Relaxed surfaces of WIr8Tl (Cmmm)

Miller indices refer to the conventional cell with roughly a = 3.9 Å, b = 43.4 Å, c = 3.9 Å. A slab's termination, or an adsorbate's site, needn't be the most stable one. Unless it was free, the lattice is the bulk crystal's, which may come from another functional.

A (010) slab (16 Ir, 2 Tl and 2 W atoms), relaxed in r2SCAN:
20
Lattice="3.8677 0 0 0 3.8694 0 0 0 34.1561" pbc="T T F"
Tl 1.934 0 7.296
Ir 0 0 9.499
Ir 1.934 1.935 9.499
W 0 1.935 11.227
Ir 1.934 0 11.346
Ir 0 0 13.233
Ir 1.934 1.935 13.233
Ir 1.934 0 15.15
Ir 0 1.935 15.206
Ir 0 0 17.078
Ir 1.934 1.935 17.078
Ir 0 1.935 18.95
Ir 1.934 0 19.006
Ir 0 0 20.923
Ir 1.934 1.935 20.923
Ir 1.934 0 22.81
W 0 1.935 22.929
Ir 0 0 24.657
Ir 1.934 1.935 24.657
Tl 1.934 0 26.86

A (1 11 1) slab (80 Ir, 10 Tl and 10 W atoms), relaxed in r2SCAN:
100
Lattice="5.4709 0 0 1.3611 26.4269 0 0 0 24.1001" pbc="T T F"
Tl 5.504 2.206 7.392
Ir 1.274 23.127 7.4
Ir 4.011 23.132 7.423
Ir 1.404 4.821 7.547
Ir 4.124 4.821 7.547
Tl 2.369 25.645 7.515
Ir 2.759 7.02 7.583
Ir 5.466 11.693 7.649
Ir 5.405 20.864 7.621
W 5.494 7.061 7.657
Ir 1.365 9.382 7.65
Ir 4.115 9.38 7.652
Ir 2.73 11.706 7.665
Ir 1.343 14.013 7.704
Ir 4.087 14.013 7.705
Ir 2.703 16.317 7.744
Ir 5.438 16.304 7.673
Ir 1.284 18.621 7.689
Ir 4.091 18.61 7.686
W 2.677 21.027 7.684
Tl 2.797 0.646 9.656
W 2.766 5.334 9.656
Ir 1.314 21.731 9.711
Ir 4.041 21.734 9.724
Tl 5.326 24.27 9.725
Ir 1.41 3.128 9.815
Ir 4.146 3.121 9.81
Ir 5.502 5.412 9.751
Ir 1.392 7.737 9.783
Ir 4.126 7.737 9.784
Ir 2.741 10.086 9.85
Ir 5.476 10.134 9.811
Ir 2.687 19.44 9.835
Ir 1.363 12.431 9.851
Ir 4.095 12.431 9.851
Ir 2.716 14.726 9.863
Ir 5.451 14.78 9.904
Ir 1.336 17.111 9.912
Ir 4.066 17.114 9.916
W 5.426 19.511 9.853
W 5.515 3.727 11.934
Ir 2.785 3.824 11.996
Ir 1.398 6.16 11.978
Ir 4.141 6.164 11.982
Ir 5.49 8.508 12.011
Ir 5.466 13.153 12.038
Ir 1.318 20.173 12.006
Ir 4.062 20.173 12.007
Tl 1.448 25.451 12.028
Ir 1.429 1.534 12.095
Ir 4.155 1.534 12.094
Ir 2.752 8.554 12.062
Ir 1.373 10.854 12.05
Ir 4.109 10.854 12.05
Ir 2.727 13.199 12.089
Ir 1.349 15.547 12.122
Ir 4.076 15.544 12.118
Ir 5.432 17.883 12.104
Tl 2.659 22.683 12.072
W 2.702 17.98 12.166
W 2.792 2.196 14.247
Ir 1.41 4.597 14.188
Ir 4.151 4.593 14.184
Ir 2.766 6.927 14.196
Ir 5.501 6.981 14.237
Ir 1.383 9.276 14.249
Ir 4.122 9.276 14.249
Ir 5.531 2.268 14.265
Ir 2.742 11.573 14.289
Ir 5.477 11.621 14.25
Ir 1.355 13.97 14.317
Ir 4.091 13.971 14.316
Ir 2.716 16.295 14.349
Ir 1.337 18.579 14.285
Ir 4.071 18.586 14.29
W 5.451 16.373 14.444
Tl 5.42 21.062 14.444
Tl 4.253 23.864 14.375
Ir 2.794 26.403 14.389
Ir 5.537 26.4 14.376
W 0.069 0.68 16.417
Ir 1.463 3.086 16.411
Ir 4.126 3.097 16.414
Ir 2.779 5.404 16.427
Ir 5.514 5.39 16.356
Ir 1.403 7.694 16.396
Ir 4.13 7.694 16.395
Ir 5.487 10.001 16.435
Ir 1.381 12.326 16.45
Ir 4.102 12.327 16.448
W 2.724 14.646 16.443
Ir 2.812 0.843 16.479
Ir 2.751 10.014 16.451
Ir 5.459 14.688 16.517
Ir 1.343 16.886 16.553
Ir 4.094 16.887 16.553
Tl 1.738 22.489 16.585
Tl 2.713 19.501 16.708
Ir 2.834 25.007 16.7
Ir 5.567 25.002 16.677

A (171) slab (80 Ir, 10 Tl and 10 W atoms), relaxed in r2SCAN with the first 38 atoms held:
100
Lattice="5.4709 0 0 1.3635 23.7421 0 0 0 27.0959" pbc="T T F"
W 2.734 15.638 11.272
Ir 5.47 15.727 11.311
Ir 2.737 2.414 11.423
Ir 5.472 2.42 11.426
Ir 1.367 13.496 11.823
Ir 4.103 13.493 11.821
Ir 1.37 0.109 11.902
Ir 4.105 0.056 11.878
Tl 2.735 10.998 12.216
Ir 1.366 21.536 12.376
Ir 4.101 21.536 12.376
Tl 4.104 8.332 12.536
Ir 2.737 5.837 12.931
Ir 5.472 5.833 12.93
Ir 5.47 19.22 12.851
Ir 2.734 19.274 12.874
Ir 1.367 16.91 13.327
Ir 4.103 16.916 13.33
Ir 1.37 3.603 13.442
W 4.105 3.692 13.481
W 5.471 14.535 13.775
Ir 2.735 14.624 13.814
Ir 2.738 1.317 13.929
Ir 5.473 1.311 13.926
Ir 1.368 12.39 14.324
Ir 4.104 12.393 14.326
Ir 2.734 22.695 14.382
Ir 5.47 22.748 14.405
Tl 5.472 9.895 14.72
Ir 1.367 20.433 14.88
Ir 4.103 20.433 14.88
Tl 1.37 7.229 15.04
Ir 2.738 4.73 15.433
Ir 5.473 4.734 15.435
Ir 2.735 18.117 15.354
Ir 5.471 18.171 15.377
Ir 1.368 15.813 15.833
Ir 4.104 15.807 15.83
Ir 4.109 23.624 7.524
Ir 6.825 23.625 7.522
Ir 5.455 7.809 7.799
Ir 2.677 7.888 7.91
Ir 2.731 21.444 7.932
Ir 5.469 21.411 7.94
Tl 3.964 10.267 8.072
Ir 1.366 19.178 8.418
Ir 4.105 19.179 8.418
Ir 1.37 5.674 8.495
W 4.092 5.86 8.525
Ir 2.731 16.862 8.847
W 5.467 16.895 8.91
Ir 2.704 3.498 8.964
Ir 5.491 3.491 8.965
Ir 1.364 1.215 9.297
Ir 1.389 14.713 9.276
Ir 4.085 14.717 9.269
Ir 4.103 1.226 9.376
Tl 5.521 12.241 9.615
Ir 1.374 22.635 9.93
Ir 4.093 22.633 9.928
Tl 1.243 9.409 10.03
Ir 2.731 6.922 10.399
Ir 5.457 6.927 10.395
Ir 2.734 20.318 10.418
Ir 5.47 20.354 10.389
Ir 1.369 18.015 10.836
Ir 4.099 18.011 10.836
Ir 4.098 4.685 10.933
W 1.362 4.756 10.932
Ir 4.1 2.501 15.968
W 1.37 2.583 16.034
W 2.742 13.462 16.318
Ir 5.479 13.536 16.318
Ir 2.738 0.225 16.397
Ir 5.473 0.23 16.397
Ir 2.735 21.644 16.837
Ir 1.371 11.311 16.867
Ir 4.117 11.306 16.869
Ir 5.47 21.59 16.859
Tl 2.853 8.824 17.24
Ir 1.371 19.276 17.432
Ir 4.1 19.278 17.427
Tl 4.06 5.993 17.636
Ir 2.741 17.035 17.845
Ir 5.472 17.012 17.779
Ir 2.718 3.52 17.998
Ir 5.488 3.522 18.001
W 4.111 1.324 18.344
Ir 1.409 14.759 18.276
Ir 4.075 14.765 18.274
Ir 1.366 1.361 18.416
W 5.481 12.387 18.734
Ir 2.735 12.574 18.762
Ir 1.362 22.793 18.835
Ir 4.108 22.801 18.836
Tl 5.605 7.98 19.192
Ir 2.736 20.582 19.251
Ir 5.468 20.608 19.256
Ir 1.421 10.365 19.365
Ir 4.116 10.436 19.457

A (171) slab (80 Ir, 10 Tl and 10 W atoms), relaxed in r2SCAN:
100
Lattice="5.4709 0 0 1.3635 23.7421 0 0 0 26.9614" pbc="T T F"
Ir 2.759 14.568 7.54
Ir 2.672 1.082 7.605
Ir 5.484 1.088 7.608
W 5.491 14.541 7.594
Ir 1.397 12.424 7.904
Ir 4.12 12.418 7.903
Ir 2.713 22.605 8.035
Ir 5.45 22.618 8.087
Tl 5.459 9.843 8.333
Ir 1.346 20.388 8.556
Ir 4.096 20.389 8.557
Tl 1.154 7.04 8.706
Ir 2.67 4.606 8.945
Ir 5.407 4.572 8.897
Ir 2.733 18.1 9.03
Ir 5.467 18.145 9.008
W 1.338 2.513 9.369
Ir 1.372 15.843 9.386
Ir 4.121 15.839 9.389
Ir 4.055 2.384 9.475
W 2.757 13.408 9.87
Ir 5.492 13.509 9.908
Ir 2.707 0.141 10.037
Ir 5.447 0.147 10.038
Ir 1.398 11.276 10.474
Ir 4.133 11.271 10.47
Ir 5.454 21.54 10.533
Ir 2.717 21.585 10.541
Tl 2.763 8.8 10.806
Ir 1.365 19.283 10.991
Ir 4.095 19.282 10.99
Tl 4.047 6.085 11.068
Ir 2.693 3.593 11.409
Ir 5.447 3.586 11.392
Ir 2.74 17.033 11.505
Ir 5.476 16.98 11.467
Ir 1.393 14.666 11.919
Ir 4.118 14.67 11.921
Ir 1.34 1.366 12.008
W 4.077 1.468 12.004
W 5.499 12.274 12.426
Ir 2.771 12.396 12.463
Ir 1.342 22.82 12.512
Ir 4.087 22.821 12.512
Ir 1.408 10.159 13.01
Ir 4.132 10.156 13.004
Ir 2.728 20.465 12.988
Ir 5.462 20.533 13.028
Tl 5.492 7.686 13.403
Ir 1.37 18.227 13.481
Ir 4.105 18.227 13.481
Tl 1.354 5.026 13.558
Ir 2.748 15.92 13.934
Ir 2.715 2.556 13.957
Ir 5.439 2.552 13.952
Ir 5.482 15.988 13.974
Ir 1.398 13.634 14.45
Ir 4.123 13.633 14.45
Ir 4.076 0.315 14.498
W 1.347 0.438 14.536
W 2.769 11.244 14.957
Ir 5.506 11.345 14.954
Ir 1.346 21.787 15.042
Ir 4.092 21.783 15.04
Ir 5.47 19.42 15.456
Ir 2.734 19.474 15.494
Ir 1.4 9.126 15.569
Ir 4.153 9.118 15.553
Tl 2.799 6.626 15.893
Ir 1.374 17.17 15.97
Ir 4.115 17.171 15.972
Tl 4.083 3.911 16.155
Ir 2.756 14.913 16.429
Ir 5.493 14.868 16.42
Ir 2.713 1.44 16.492
Ir 5.448 1.436 16.488
Ir 1.4 12.565 16.923
Ir 4.139 12.57 16.924
Ir 2.718 22.944 17.053
W 5.453 23.046 17.091
Ir 2.791 10.327 17.486
W 5.509 10.198 17.592
Ir 1.367 20.611 17.575
Ir 4.089 20.614 17.572
Ir 5.477 18.354 17.932
Ir 4.177 8.106 18.016
Ir 2.743 18.308 17.953
Ir 1.439 8.139 18.065
Tl 5.692 5.671 18.255
Ir 1.393 16.065 18.405
Ir 4.114 16.064 18.405
Tl 1.387 2.869 18.628
Ir 2.76 13.835 18.874
Ir 5.497 13.848 18.926
Ir 2.727 0.293 19.058
Ir 5.449 0.288 19.057
Ir 1.363 11.623 19.354
Ir 4.174 11.629 19.356
W 2.719 21.913 19.367
Ir 5.451 21.885 19.421

A (151) slab (64 Ir, 8 Tl and 8 W atoms), relaxed in r2SCAN:
80
Lattice="5.4709 0 0 -1.3708 22.777 0 0 0 24.8797" pbc="T T F"
Ir 4.089 16.642 7.495
Ir 1.408 16.65 7.495
Ir -0.011 22.447 7.975
Ir 2.722 22.471 7.979
Tl 1.171 7.857 8.137
Ir 0.022 14.492 8.124
Ir 2.694 5.384 8.174
W 2.747 14.54 8.184
Ir -0.073 5.464 8.258
Ir 1.355 20.34 8.622
Ir 4.103 20.339 8.621
Ir 1.374 12.374 8.742
Ir 4.149 12.375 8.746
Ir 4.086 3.347 9.094
W 1.341 3.505 9.089
Ir 2.739 18.159 9.143
Ir 0.003 18.136 9.23
Tl 2.82 9.963 9.355
Ir -0.005 1.212 9.633
Ir 2.705 1.206 9.638
Ir 1.384 15.823 10.004
Ir 4.124 15.826 10.005
Tl 3.944 7.197 10.205
Ir -0.015 21.746 10.499
Ir 2.724 21.677 10.476
W 0.023 13.491 10.608
Ir 2.766 13.588 10.661
Ir -0.02 4.758 10.836
Ir 2.695 4.768 10.838
Ir 1.378 19.451 11.157
Ir 4.095 19.453 11.157
Ir 1.403 11.449 11.43
Ir 4.132 11.439 11.43
Ir 1.351 2.586 11.59
W 4.08 2.683 11.612
Ir 2.746 17.231 11.847
Ir 0.009 17.306 11.878
Tl 0.095 9.022 12.04
Ir -0.016 0.387 12.343
Ir 2.725 0.389 12.344
Ir 1.392 14.998 12.536
Ir 4.121 14.996 12.536
Tl 1.281 6.363 12.84
Ir -0.004 20.856 13.002
Ir 2.729 20.932 13.033
W 2.767 12.702 13.267
Ir 0.024 12.799 13.289
Ir -0.028 3.936 13.45
Ir 2.714 3.946 13.45
Ir 1.381 18.709 13.723
Ir 4.098 18.712 13.723
Ir 1.396 10.627 14.044
Ir 4.151 10.617 14.042
Ir 4.081 1.797 14.219
W 1.353 1.894 14.272
Ir 0.019 16.417 14.381
Ir 2.752 16.485 14.403
Tl 2.902 8.189 14.674
Ir 1.352 22.336 14.875
Ir 4.092 22.34 14.876
Ir 1.381 14.173 15.246
Ir 4.142 14.179 15.242
Tl 4.026 5.422 15.525
Ir 0.002 20.026 15.65
Ir 2.736 20.003 15.737
W 0.035 11.88 15.791
Ir 2.76 12.038 15.786
Ir 0.002 3.011 16.138
Ir 2.698 3.01 16.133
Ir 1.372 17.823 16.258
Ir 4.121 17.823 16.258
Ir 1.448 9.922 16.622
W 4.099 0.846 16.695
Tl 0.204 7.528 16.743
Ir 4.153 10.001 16.706
Ir 1.354 0.893 16.756
Ir 0.015 15.715 16.904
Ir 2.753 15.691 16.9
Ir 1.387 21.52 17.385
Ir 4.068 21.512 17.384

A (110) slab (48 Ir, 6 Tl and 6 W atoms), relaxed in r2SCAN with the first 20 atoms held:
60
Lattice="3.8677 0 0 0 21.8121 0 0 0 25.9088" pbc="T T F"
Tl 1.934 10.356 11.224
Ir 0 8.24 11.413
Ir 1.934 6.409 11.576
Ir 0 4.515 11.744
Ir 1.934 2.607 11.914
Ir 0 0.686 12.085
Ir 1.934 20.578 12.256
Ir 0 18.67 12.426
Ir 1.934 16.775 12.595
Ir 0 14.944 12.758
Tl 1.934 12.829 12.946
Ir 1.934 8.408 13.34
W 0 6.677 13.494
Ir 1.934 4.693 13.671
Ir 0 2.72 13.847
Ir 1.934 0.858 14.012
Ir 0 20.808 14.178
Ir 1.934 18.835 14.354
W 0 16.851 14.53
Ir 1.934 15.12 14.685
Tl 1.934 10.013 7.426
Ir 0 7.876 7.551
Ir 1.934 6.031 7.821
Ir 0 4.147 8.03
Ir 1.934 2.268 8.186
Ir 0 0.356 8.342
Ir 1.934 20.264 8.527
Ir 0 18.387 8.705
Ir 0 14.697 8.85
Ir 1.934 16.517 8.815
Tl 1.934 12.629 8.861
Ir 1.934 8.043 9.467
W 0 6.294 9.554
Ir 1.934 4.336 9.848
Ir 0 2.386 9.995
Ir 1.934 0.519 10.154
Ir 0 20.462 10.327
Ir 1.934 18.517 10.527
W 0 16.534 10.595
Ir 1.934 14.794 10.783
Ir 0 8.541 15.33
Ir 1.934 6.715 15.442
Tl 1.934 10.662 15.442
Ir 0 4.84 15.612
Ir 1.934 2.933 15.768
Ir 0 1.027 15.941
Ir 1.934 20.93 16.108
Ir 0 19.024 16.298
Ir 1.934 17.153 16.444
Ir 0 15.33 16.653
Tl 1.934 13.24 17.045
W 0 6.873 17.275
Ir 1.934 4.96 17.441
Ir 1.934 8.44 17.429
Ir 0 3.056 17.616
Ir 1.934 1.186 17.753
Ir 0 21.136 17.948
Ir 1.934 19.223 18.114
W 0 17.294 18.288
Ir 1.934 15.763 18.678

A (001) slab (48 Ir, 6 Tl and 6 W atoms), relaxed in r2SCAN with the first 20 atoms held:
60
Lattice="3.8694 0 0 1.9347 21.7262 0 0 0 24.4092" pbc="T T F"
Ir 1.935 0 11.238
Ir 3.869 1.928 11.238
Ir 1.935 3.85 11.238
Ir 3.869 5.746 11.238
Ir 1.935 7.58 11.238
Tl 3.869 9.708 11.238
Tl 1.935 12.018 11.238
Ir 3.869 14.146 11.238
Ir 1.935 15.98 11.238
Ir 3.869 17.876 11.238
Ir 1.935 19.798 11.238
Ir 0 0 13.172
Ir 1.935 1.869 13.172
Ir 3.869 3.843 13.172
W 1.935 5.842 13.172
Ir 3.869 7.584 13.172
Ir 1.935 14.142 13.172
W 3.869 15.884 13.172
Ir 1.935 17.883 13.172
Ir 3.869 19.857 13.172
Ir 1.935 7.537 7.343
Tl 3.869 9.632 7.299
Tl 1.935 12.094 7.299
Ir 3.869 14.19 7.343
Ir 1.935 0 7.482
Ir 3.869 1.913 7.497
Ir 1.935 3.797 7.506
Ir 3.87 5.695 7.453
Ir 1.934 16.031 7.453
Ir 3.869 17.93 7.506
Ir 1.935 19.813 7.497
W 1.935 5.808 9.213
W 3.869 15.918 9.213
Ir 0 0 9.303
Ir 1.935 1.877 9.306
Ir 3.87 3.831 9.328
Ir 3.87 7.563 9.269
Ir 1.934 14.163 9.269
Ir 1.934 17.895 9.328
Ir 3.869 19.849 9.306
Ir 1.935 0 15.109
Ir 3.87 1.911 15.106
Ir 1.935 3.83 15.117
Ir 3.87 5.712 15.107
Ir 1.935 16.015 15.107
Ir 3.869 17.896 15.117
Ir 1.935 19.815 15.106
Ir 1.934 7.531 15.169
Ir 3.87 14.196 15.169
Tl 3.868 9.622 15.418
Tl 1.936 12.104 15.418
Ir 0 0 16.928
Ir 1.935 1.873 16.957
Ir 3.87 3.79 16.951
W 1.935 5.694 16.956
W 3.869 16.032 16.956
Ir 1.934 17.936 16.951
Ir 3.87 19.853 16.957
Ir 3.87 7.244 17.249
Ir 1.934 14.482 17.249

A (130) slab (48 Ir, 6 Tl and 6 W atoms), relaxed in r2SCAN with the first 29 atoms held:
60
Lattice="3.8677 0 0 0 22.4881 0 0 0 28.5478" pbc="T T F"
Ir 1.934 3.495 11.745
Ir 0 11.322 11.657
Ir 0 18.157 11.833
Ir 1.934 9.546 12.131
Ir 0 1.69 12.227
Tl 1.934 16.105 12.381
Ir 0 7.708 12.622
Ir 1.934 22.264 12.738
Ir 1.934 5.857 13.116
W 0 20.339 13.253
Ir 1.934 11.817 13.527
Ir 0 3.995 13.614
Ir 1.934 18.66 13.701
W 0 10.138 13.975
Ir 1.934 2.132 14.111
Ir 1.934 8.214 14.489
Ir 0 0.281 14.606
Tl 1.934 14.373 14.847
Ir 0 6.3 15.001
Ir 1.934 20.932 15.097
Ir 0 12.32 15.395
Ir 1.934 4.494 15.483
Ir 0 19.156 15.571
Ir 1.934 10.544 15.869
Ir 0 2.688 15.965
Tl 1.934 17.104 16.12
Ir 0 8.707 16.36
Ir 1.934 0.774 16.477
Ir 1.934 6.856 16.855
Tl 1.934 12.07 7.068
Ir 0 10.246 7.904
Ir 1.934 8.506 8.498
Ir 0 6.702 9.033
Ir 1.934 4.88 9.505
Ir 1.934 10.807 9.757
Ir 0 3.025 9.983
W 0 9.089 10.168
Ir 1.934 1.168 10.498
Ir 1.934 7.204 10.787
Tl 1.934 13.401 11.03
Ir 0 21.816 11.008
Ir 0 5.308 11.265
Ir 1.934 19.979 11.458
W 0 21.321 16.978
Ir 0 5.007 17.351
Ir 1.934 12.624 17.453
Ir 1.934 19.665 17.492
W 0 11.035 17.625
Ir 1.934 3.158 17.835
Ir 1.934 9.159 18.135
Ir 0 1.312 18.344
Ir 0 7.301 18.647
Ir 1.934 21.994 18.832
Ir 1.934 5.477 19.107
Ir 0 20.256 19.363
Ir 0 3.676 19.621
Ir 1.934 1.836 20.109
Tl 1.934 18.307 20.234
W 0 0.005 20.617
Ir 1.934 21.072 21.307

A (111) slab (64 Ir, 8 Tl and 8 W atoms), relaxed in r2SCAN:
80
Lattice="5.4709 0 0 -1.3683 21.7692 0 0 0 25.4254" pbc="T T F"
Ir 1.37 1.831 7.598
Ir 4.103 1.883 7.623
W 1.361 5.673 7.906
Ir 4.11 5.693 7.851
Ir 1.426 14.269 8.017
Ir 4.049 14.21 8.071
Tl 3.849 9.773 8.4
Ir 1.403 17.868 8.441
Ir 4.084 17.878 8.442
Ir -1.364 21.704 8.71
Ir 1.368 21.704 8.709
Ir 0.001 3.727 8.892
Ir 2.733 3.727 8.888
Tl 0.187 11.969 9.025
Ir 0 7.424 9.189
Ir 2.718 7.432 9.172
W 2.754 15.882 9.43
Ir 0.001 15.902 9.537
Ir 2.74 19.697 9.72
Ir 0.006 19.692 9.789
Ir 4.105 1.644 10.226
Ir 1.368 1.732 10.2
Ir 1.387 5.533 10.437
W 4.097 5.632 10.456
Ir 1.391 13.936 10.669
Ir 4.116 13.914 10.677
Tl 1.229 9.44 10.801
Ir 1.368 17.62 11.076
Ir 4.121 17.62 11.076
Ir 1.37 21.398 11.381
Ir 4.108 21.397 11.381
Ir -0.008 3.52 11.696
Ir 2.736 3.519 11.698
Tl 2.784 11.683 11.896
Ir -0.008 7.221 12.012
Ir 2.726 7.228 12.012
W 0.009 15.522 12.173
Ir 2.745 15.619 12.233
Ir 2.742 19.414 12.562
Ir 0.005 19.47 12.572
Ir 1.368 1.44 12.853
Ir 4.102 1.496 12.864
Ir 4.099 5.291 13.192
W 1.364 5.388 13.252
Ir 1.381 13.689 13.413
Ir 4.118 13.682 13.414
Tl 4.06 9.227 13.529
Ir 1.381 17.39 13.729
Ir 4.108 17.391 13.728
Ir 1.368 21.282 14.045
Ir 4.106 21.281 14.045
Ir 0.005 3.29 14.349
Ir 2.723 3.29 14.35
Tl 0.144 11.469 14.624
Ir 2.728 6.996 14.749
Ir -0.018 6.974 14.756
W 2.747 15.278 14.97
Ir -0.014 15.377 14.989
Ir 0.005 19.178 15.225
Ir 2.739 19.266 15.2
Ir 1.367 1.218 15.636
Ir 4.104 1.212 15.705
Ir 1.373 5.008 15.889
W 4.09 5.028 15.995
Ir 1.373 13.486 16.237
Ir 4.126 13.478 16.253
Tl 1.186 8.94 16.4
Ir 1.372 17.183 16.534
Ir 4.111 17.182 16.537
Ir 1.369 20.975 16.715
Ir 4.108 20.975 16.716
Ir -0.03 3.042 16.985
Ir 2.761 3.032 16.984
Tl 2.995 11.137 17.026
Ir -0.053 6.641 17.408
Ir 2.795 6.699 17.354
W 0.012 15.237 17.52
Ir 2.735 15.217 17.575
Ir 2.741 19.027 17.802
Ir 0.003 19.079 17.828
